Relaxed structures: amorphous Hf71Zr11Lu10Al8 oxide

A learned potential made each cell by melting and quenching, and DFT then relaxed it at 0 K.

A cell of the glass, with its volume free (Al3Hf24Lu3O65Zr4), relaxed in r2SCAN+rVV10:
99
Lattice="10.8103 0 0 0 10.8103 0 0 0 10.8103" pbc="T T T"
Lu 4.076 3.53 0.112
O 7.79 10.23 0.188
O 7.911 2.064 0.286
O 5.023 5.536 0.52
O 4.656 10.313 0.642
O 3.219 8.025 0.744
O 10.386 7.169 0.75
Hf 9.629 9.169 0.83
Hf 6.358 0.661 0.961
Hf 9.582 2.247 1.36
O 1.961 10.797 1.634
O 2.753 4.542 1.737
O 9.73 0.231 1.864
O 3.966 2.147 1.904
Hf 3.739 6.39 1.895
O 8.23 8.06 1.86
Zr 9.053 6.094 1.97
O 9.37 4.079 2.242
Hf 3.578 9.584 2.258
O 0.556 2.218 2.492
O 0.098 8.906 2.481
O 6.483 1.873 2.599
O 6.622 10.222 2.582
O 4.861 8.036 2.705
Hf 2.381 2.905 2.849
O 7.286 6.094 3.114
Hf 0.537 0.052 3.218
Hf 6.823 8.268 3.252
Al 4.917 1.747 3.411
O 2.287 6.771 3.368
O 10.374 6.218 3.475
O 4.218 0.118 3.592
O 9.015 2.003 3.559
O 4.609 5.538 3.624
O 2.207 9.353 3.869
Hf 7.613 0.679 3.958
Hf 0.612 7.827 4.126
Hf 10.116 3.695 4.187
O 3.963 3.033 4.286
O 1.861 1.165 4.443
O 1.415 4.037 4.385
Al 6.177 5.681 4.403
O 7.966 9.435 4.399
Hf 2.927 5.499 4.805
O 10.597 9.898 4.8
O 5.95 1.43 5.043
O 6.325 7.283 5.16
Hf 3.111 10.512 5.393
O 9.289 4.838 5.641
O 10.433 2.383 5.669
O 6.326 4.454 5.698
O 10.071 7.525 5.813
O 1.398 6.359 5.908
O 8.159 0.531 5.977
Hf 9.126 9.241 6.031
O 4.945 9.688 5.957
Lu 1.671 2.603 6.216
Hf 4.842 2.957 6.156
O 3.918 6.626 6.202
O 3.528 1.396 6.472
Al 10.529 5.881 6.549
O 3.28 4.223 6.574
O 2.039 9.472 6.711
Hf 6.299 0.183 6.891
Hf 5.375 7.876 6.896
O 7.352 9.066 7.128
Zr 7.746 4.916 7.235
Lu 9.624 1.418 7.4
O 5.849 2.04 7.605
O 0.775 4.664 7.615
O 10.133 10.074 7.587
Hf 2.572 5.998 7.807
O 9.269 6.056 7.866
O 8.549 3.216 7.995
O 6.593 6.607 7.971
O 0.852 1.874 8.084
Hf 0.981 9.25 8.351
O 5.43 9.813 8.504
O 7.676 0.534 8.554
O 0.987 7.248 8.616
O 3.9 7.454 8.564
O 6.377 4.346 8.952
Zr 7.065 2.437 9.277
O 2.801 4.708 9.339
Hf 7.43 9.332 9.26
Hf 1.062 3.484 9.367
O 2.557 10.116 9.393
Zr 10.109 6.407 9.739
O 9.012 8.246 9.67
Hf 4.185 8.963 9.928
Hf 6.426 6.112 10.018
O 0.156 9.93 10.218
O 2.467 2.318 10.331
O 6.094 8.087 10.279
O 5.459 1.955 10.404
O 10.672 4.636 10.399
Hf 1.507 0.593 10.624
O 10.761 1.948 10.563
O 8.197 5.784 10.756

A cell of the glass, with its volume free (Al2Hf25Lu4O67Zr4), relaxed in r2SCAN+rVV10:
102
Lattice="10.8892 0 0 0 10.8892 0 0 0 10.8892" pbc="T T T"
O 1.367 6.068 0.046
O 10.448 1.917 0.121
O 8.289 3.902 0.093
Hf 8.564 8.459 0.134
O 6.795 9.656 0.051
O 5.109 4.136 0.359
O 1.907 0.806 0.468
Zr 5.261 8.244 0.5
O 10.419 7.845 0.752
Hf 1.528 7.853 0.867
Hf 10.781 10.861 0.904
O 4.118 10.089 0.964
Hf 5.794 0.472 1.06
Hf 1.455 2.808 1.134
O 3.521 7.044 1.277
Hf 8.972 2.633 1.409
O 7.056 7.549 1.42
O 7.598 1.172 1.527
O 2.863 4.123 1.616
O 9.153 9.693 1.739
O 10.699 3.92 1.829
O 4.558 1.736 1.997
O 1.057 9.641 2.069
Hf 4.653 3.775 2.501
O 9.996 1.004 2.581
O 6.172 10.021 2.647
Lu 2.829 0.077 2.689
O 6.259 5.002 2.672
O 1.184 6.975 2.835
O 1.53 1.807 2.895
O 9.094 6.289 3.106
Lu 10.269 8.198 3.062
Hf 8.107 10.731 3.156
O 8.459 3.199 3.268
Hf 7.102 6.63 3.304
O 3.404 8.9 3.28
Hf 9.936 4.561 3.729
O 3.775 5.227 3.74
Hf 2.944 7.005 3.656
Al 4.992 9.43 3.822
O 8.322 8.868 4.049
Al 0.234 1.297 4.083
O 5.547 7.817 4.22
O 6.871 1.056 4.408
O 4.328 2.99 4.436
O 4.298 10.887 4.481
O 9.297 0.335 4.824
O 10.555 2.813 4.783
O 1.306 0.34 5.117
O 0.072 8.708 5.129
Hf 8.382 2.223 5.23
O 10.845 5.406 5.278
O 7.141 6.177 5.281
Hf 5.157 1.466 5.476
O 8.645 4.246 5.524
O 2.372 6.5 5.514
Zr 3.428 4.474 5.701
Hf 9.011 9.39 5.942
O 6.645 2.75 6.324
Hf 0.515 7.054 6.302
Hf 5.91 7.505 6.29
O 4.978 5.411 6.4
O 9.355 7.505 6.524
O 7.091 9.158 6.616
Hf 6.963 4.705 6.746
O 4.191 8.238 6.746
O 1.59 3.979 6.757
Hf 10.292 4.043 6.878
Hf 1.174 10.4 6.915
O 9.383 2.162 6.979
O 3.942 2.773 7.005
O 5.483 0.539 7.26
O 10.042 10.424 7.365
O 1.328 8.413 7.525
O 6.782 6.549 7.909
O 8.589 4.764 7.992
O 10.76 5.986 8.081
O 2.885 10.321 8.066
O 0.962 1.102 8.18
Hf 8.74 6.836 8.285
Zr 1.96 2.821 8.378
Hf 3.15 8.143 8.407
Hf 5.343 2.109 8.469
O 6.127 3.968 8.675
Lu 6.645 10.106 8.7
Hf 9.73 1.175 8.78
O 10.717 3.285 8.775
O 7.751 1.082 8.887
O 3.166 6.224 8.954
O 8.285 8.643 9.033
O 3.482 1.892 9.329
O 4.715 9.027 9.5
O 5.363 0.705 10.003
Hf 3.291 10.808 9.988
Lu 10.552 5.008 10.15
O 9.875 10.385 10.147
O 1.899 3.785 10.191
O 2.175 8.982 10.238
Zr 6.711 4.997 10.275
O 8.65 6.386 10.294
O 5.36 6.516 10.421
Hf 3.371 5.406 10.76

A cell of the glass, with its volume free (Al3Hf24Lu3O65Zr4), relaxed in r2SCAN+rVV10:
99
Lattice="10.7121 0 0 0 10.7121 0 0 0 10.7121" pbc="T T T"
Hf 5.755 5.074 0.036
O 1.993 2.379 0.103
O 3.841 5.842 0.161
O 9.587 6.798 0.174
O 6.08 8.677 0.316
O 9.015 9.454 0.268
O 4.781 0.779 0.451
O 1.502 4.785 0.497
O 7.409 1.164 0.619
O 7.088 3.669 0.616
O 1.457 7.495 0.689
O 9.719 4.165 0.822
Lu 2.818 0.427 1.168
Hf 5.786 2.24 1.318
O 9.821 1.56 1.429
O 6.376 6.112 1.645
Hf 2.533 6.096 1.741
Hf 8.619 0 1.837
Lu 0.642 3.12 1.84
Lu 10.377 7.878 1.91
O 7.989 7.837 2.046
O 4.848 4.039 2.206
Zr 5.845 8.246 2.436
O 6.723 10.115 2.504
O 3.934 7.266 2.649
O 2.138 9.731 2.813
O 4.485 1.37 2.967
O 1.957 1.679 3.025
O 2.182 4.375 2.998
Al 7.914 6.312 2.996
O 9.742 9.487 3.12
O 6.725 2.251 3.218
O 9.653 6.28 3.213
Al 5.776 5.174 3.287
O 1.351 7.022 3.327
Hf 3.599 3.093 3.623
O 7.503 4.648 3.553
O 10.331 2.944 3.809
O 6.402 6.859 3.919
O 8.364 0.778 4.038
O 4.823 9.286 4.037
Al 1.752 0.231 4.056
Hf 6.098 0.455 4.113
Hf 2.836 8.3 4.152
Hf 8.365 2.942 4.257
O 4.81 4.546 4.686
Hf 10.638 6.412 4.934
Hf 9.08 9.87 5.015
O 0.325 0.035 5.053
O 2.744 2.561 5.418
Zr 0.794 3.348 5.418
O 7.076 9.649 5.397
O 2.697 10.084 5.392
O 9.701 4.609 5.588
O 3.806 7.271 5.706
O 1.172 7.891 5.725
O 1.451 5.272 5.847
O 9.157 7.567 5.763
O 5.268 0.856 5.951
O 7.911 2.414 6.145
Zr 5.329 8.739 6.141
Hf 5.395 5.074 6.566
O 6.197 7.052 6.76
Hf 1.016 9.683 6.8
O 10.693 2.494 6.927
O 7.374 4.888 6.913
O 9.606 10.184 6.92
Hf 3.574 1.631 7.1
O 5.144 3.165 7.129
Hf 2.435 6.546 7.169
Hf 8.09 6.778 7.35
Hf 9.098 3.716 7.479
Hf 6.548 1.701 7.594
O 1.941 0.501 7.769
O 3.95 5.424 7.935
O 2.426 8.384 7.926
O 4.959 9.247 7.941
O 9.521 5.623 8.226
O 2.449 2.941 8.252
O 4.799 1.107 8.573
O 0.151 9.032 8.634
O 7.165 0.077 8.664
O 8.093 8.231 8.728
O 7.746 2.867 8.764
O 1.556 5.804 8.869
Hf 9.08 10.03 8.905
Hf 0.974 1.649 9.197
O 10.361 3.435 9.244
O 9.744 1.1 9.449
O 6.922 6.092 9.532
Hf 2.928 4.239 9.734
Hf 5.311 10.128 9.702
Zr 1.819 8.76 9.84
Hf 10.588 5.338 10.015
O 4.668 3.412 10.305
O 1.276 10.641 10.427
O 3.56 9.417 10.486
Hf 8.741 2.626 10.639
Hf 7.75 7.595 10.643

A cell of the glass, with its volume free (Al3Hf24Lu3O63Zr3), relaxed in r2SCAN+rVV10:
96
Lattice="10.6711 0 0 0 10.6711 0 0 0 10.6711" pbc="T T T"
O 5.833 8.25 0.015
O 5.543 5.519 0.132
O 8.743 10.137 0.143
O 6.954 3.076 0.241
Hf 4.473 9.808 0.222
O 3.568 0.918 0.613
Hf 9.329 8.271 0.648
O 0.91 0.453 0.699
Hf 5.162 2.224 0.681
Hf 8.829 3.835 0.819
Hf 3.695 5.324 0.929
O 3.431 3.435 1.304
O 0.032 4.243 1.452
Hf 6.331 6.877 1.577
Hf 9.559 0.68 1.664
Zr 2.023 1.849 1.652
O 3.376 9.214 1.767
O 7.798 5.321 1.915
Zr 1.387 8.513 1.91
O 7.873 8.063 1.965
O 2.369 6.446 2.062
O 10.457 7.09 2.083
O 10.191 9.488 2.261
O 8.649 2.553 2.549
O 4.986 5.491 2.518
O 5.634 1.907 2.559
O 0.348 1.474 2.856
Hf 0.668 5.482 2.91
O 5.286 7.962 2.962
O 8.111 0.144 3.075
O 2.866 0.879 3.38
Al 8.059 5.136 3.655
Hf 7.079 1.72 3.801
O 1.516 3.804 3.776
O 1.678 8.929 3.775
Hf 3.792 9.595 3.787
Lu 8.746 8.878 3.868
O 9.714 4.687 3.977
Hf 10.256 2.747 4.14
Hf 4.591 6.444 4.232
O 7.022 3.94 4.44
O 8.021 6.757 4.402
O 5.501 10.193 4.569
O 1.055 6.187 4.947
O 3.498 7.94 4.925
Al 2.38 1.312 5.053
O 8.771 2.166 5.316
O 3.476 5.296 5.425
O 10.387 9.034 5.435
O 0.901 2.184 5.601
Hf 1.46 7.988 5.611
O 3.361 2.606 5.748
O 2.807 10.349 5.704
O 6.289 1.653 5.784
Hf 1.848 4.199 5.828
O 5.784 6.522 5.79
O 8.037 9.821 5.751
Al 7.482 6.52 6.044
Hf 7.429 3.242 6.391
Hf 6.215 10.332 6.405
O 8.253 5.096 6.798
O 8.15 7.623 7.237
Hf 9.452 9.397 7.183
O 5.639 4.027 7.275
Lu 4.29 6.06 7.341
O 2.658 7.63 7.321
O 0.348 4.625 7.429
O 5.203 8.752 7.461
Zr 4.214 2.47 7.585
O 10.641 7.592 7.601
O 4.919 0.567 7.745
O 2.898 4.244 7.708
Hf 3.237 9.988 7.675
O 1.177 9.671 8.093
O 9.576 0.492 8.24
O 2.599 1.212 8.173
O 7.464 2.536 8.324
Hf 9.42 6.032 8.268
O 7.43 9.956 8.265
O 6.151 6.228 8.471
Hf 6.672 8.107 8.813
Hf 1.491 7.743 9.039
Hf 1.484 4.491 9.131
Lu 0.753 0.916 9.272
Hf 6.449 4.313 9.262
Hf 7.92 0.921 9.488
O 4.729 3.173 9.528
O 0.295 6.073 9.621
O 3.255 9.076 9.564
O 8.5 4.772 9.663
O 8.486 7.458 9.693
O 2.839 5.998 9.782
O 1.381 2.844 10.135
O 6.026 0.507 10.499
O 0.624 8.552 10.638
O 9.332 1.954 10.654

A cell of the glass, with its volume free (Al2Hf24Lu4O65Zr4), relaxed in r2SCAN+rVV10:
99
Lattice="10.7106 0 0 0 10.7106 0 0 0 10.7106" pbc="T T T"
O 3.613 7.912 0.063
Hf 5.342 6.822 0.256
O 2.915 3.127 0.575
O 6.802 3.433 0.601
Hf 0.522 0.264 0.826
O 1.548 6.117 0.756
O 5.809 9.349 0.886
Hf 4.839 3.623 1.027
Hf 7.974 9.825 0.997
O 7.146 6.843 1.229
Zr 8.235 2.152 1.393
Hf 1.982 8.065 1.397
Hf 1.37 4.027 1.585
O 9.486 0.632 1.736
Lu 9.393 6.719 1.71
O 5.045 5.536 1.861
O 1.131 2.01 2.18
O 6.914 0.516 2.269
O 10.235 4.557 2.303
O 8.948 8.752 2.353
O 1.238 10.047 2.496
O 3.72 0.504 2.741
Hf 4.927 9.687 2.735
O 0.562 7.44 2.784
O 3.423 8.273 2.776
O 4.704 2.975 2.945
O 2.482 4.682 3.141
O 8.113 2.917 3.199
Zr 6.377 6.216 3.197
O 8.335 5.969 3.474
O 6.252 8.24 3.482
Hf 2.093 1.008 3.722
Lu 6.35 1.812 3.888
Lu 10.447 9.229 4.005
Hf 9.288 4.292 4.061
Lu 2.095 6.6 4.083
O 4.348 6.22 4.288
O 6.223 4.417 4.396
Hf 4.02 4.041 4.505
O 5.677 10.517 4.544
O 8.698 10.516 4.844
O 2.387 2.768 4.948
O 0.564 0.358 5.048
Hf 7.278 9.094 5.022
O 0.063 5.428 5.129
O 10.232 2.876 5.206
O 9.086 7.969 5.189
O 1.399 8.235 5.414
O 3.12 0.029 5.458
O 7.58 2.046 5.696
O 5.031 2.373 5.672
Al 5.006 6.539 5.844
O 8.355 4.863 6.044
O 2.391 5.486 6.042
O 6.566 7.267 5.954
Hf 9.429 1.201 6.143
Hf 1.091 3.835 6.185
Hf 6.712 3.756 6.326
O 4.901 4.875 6.43
Hf 9.441 6.511 6.418
Hf 4.91 0.538 6.512
O 6.467 9.766 6.721
Zr 1.629 0.074 6.867
Hf 2.118 7.427 7.084
O 4.165 7.362 7.088
O 0.696 1.956 7.241
O 10.175 10.235 7.467
O 3.299 0.917 7.794
O 0.165 7.196 7.815
O 8.341 7.505 7.827
O 8.761 2.197 7.936
O 0.064 4.533 7.903
Hf 6.384 8.181 8.003
O 2.169 9.175 8.096
O 6.065 1.073 8.208
O 2.96 3.585 8.288
O 6.279 3.971 8.289
Hf 4.169 5.177 8.366
O 2.462 6.266 8.773
O 4.793 9.291 8.802
Zr 9.574 8.788 8.884
Hf 10.467 2.77 8.968
O 5.762 6.601 9.037
Hf 7.144 2.506 9.312
O 7.465 9.119 9.549
Hf 3.047 2.009 9.561
Hf 0.669 5.886 9.581
Al 3.096 9.242 9.645
O 1.054 1.435 9.909
Hf 5.54 0.037 9.963
O 5.025 2.123 10.203
O 9.015 2.813 10.345
O 4.473 5.033 10.318
O 9.952 7.139 10.288
O 3.525 0.109 10.378
O 0.524 4.067 10.377
O 9.699 9.966 10.504
O 7.362 0.844 10.568
O 1.461 9.288 10.628

A cell of the glass, with its volume free (Al3Hf24Lu3O65Zr4), relaxed in r2SCAN+rVV10:
99
Lattice="10.7401 0 0 0 10.7401 0 0 0 10.7401" pbc="T T T"
Al 1.657 2.876 0.037
O 8.859 1.054 0.086
O 5.407 1.322 0.158
O 0.736 7.281 0.17
O 5.542 4.325 0.378
Zr 10.323 5.416 0.623
O 4.668 8.122 0.614
Hf 7.04 0.443 0.776
O 9.016 3.798 1.015
Hf 4.278 6.032 0.954
Hf 6.657 8.021 1.128
Hf 4.477 2.808 1.527
Hf 3.825 9.85 1.522
O 3.217 4.41 1.561
Hf 7.285 4.774 1.635
Hf 9.989 1.841 1.667
O 0.969 2.886 1.681
O 8.715 6.404 1.678
O 1.849 9.187 1.656
Al 1.318 7.365 1.857
O 5.873 9.913 1.98
O 5.923 6.331 2.13
O 3.541 1.079 2.162
O 0.759 5.686 2.173
O 6.393 2.942 2.254
O 3.047 6.981 2.307
O 7.836 0.761 2.563
O 7.934 8.74 2.641
O 10.737 8.174 2.803
Al 9.159 7.543 2.946
O 0.051 0.413 3.007
Lu 1.718 4.096 3.333
O 9.404 2.542 3.438
O 3.964 3.103 3.606
O 7.774 4.571 3.6
O 3.373 9.648 3.568
Hf 1.19 9.578 3.715
Hf 7.382 2.446 4.014
Hf 6.973 10.031 3.992
O 5.651 0.812 4.24
Zr 3.805 7.417 4.17
Zr 3.697 1.061 4.252
O 5.629 8.491 4.331
O 1.179 2.328 4.642
O 0.135 5.045 4.617
O 8.954 7.095 4.607
O 1.826 7.795 4.599
O 5.332 5.955 4.749
O 2.848 5.377 4.823
Hf 10.077 1.198 4.894
O 8.097 0.731 5.052
Hf 8.971 5 5.179
O 10.34 9.796 5.294
O 2.094 0.024 5.4
Hf 4.537 4.205 5.437
O 6.288 3.227 5.575
O 8.846 3.084 5.783
O 3.697 2.318 5.948
Zr 1.263 6.217 5.901
Hf 6.096 7.356 6.012
O 7.41 9.067 6.088
O 3.997 7.619 6.266
Hf 9.336 8.072 6.34
Hf 1.817 2.153 6.535
O 7.59 6.085 6.526
O 0.545 8.058 6.749
O 10.025 5.936 6.834
O 0.034 1.102 6.909
O 1.27 3.942 6.967
Hf 1.235 9.917 7.113
O 4.415 4.995 7.324
Lu 7.382 2.638 7.426
O 1.872 6.14 7.855
O 2.43 0.805 7.992
O 5.948 7.569 8.085
O 7.99 0.627 8.228
Hf 3.556 7.113 8.159
O 8.576 8.122 8.216
O 5.291 2.329 8.29
Hf 0.033 4.697 8.334
Hf 7.046 9.567 8.307
O 5.228 10.254 8.273
O 9.545 3.075 8.43
O 2.457 8.784 8.445
O 6.872 4.406 8.63
Hf 7.662 6.293 8.706
O 10.714 10.037 8.733
Hf 9.881 1.154 8.983
Hf 4.098 0.866 9.137
Hf 4.924 4.111 9.087
O 9.45 5.772 9.493
O 3.93 5.898 9.74
O 0.908 4.329 10.108
O 3.352 2.75 10.21
Lu 1.299 9.251 10.219
O 0.586 1.511 10.369
O 7.198 9.46 10.397
O 6.93 6.537 10.518
O 3.134 10.451 10.503
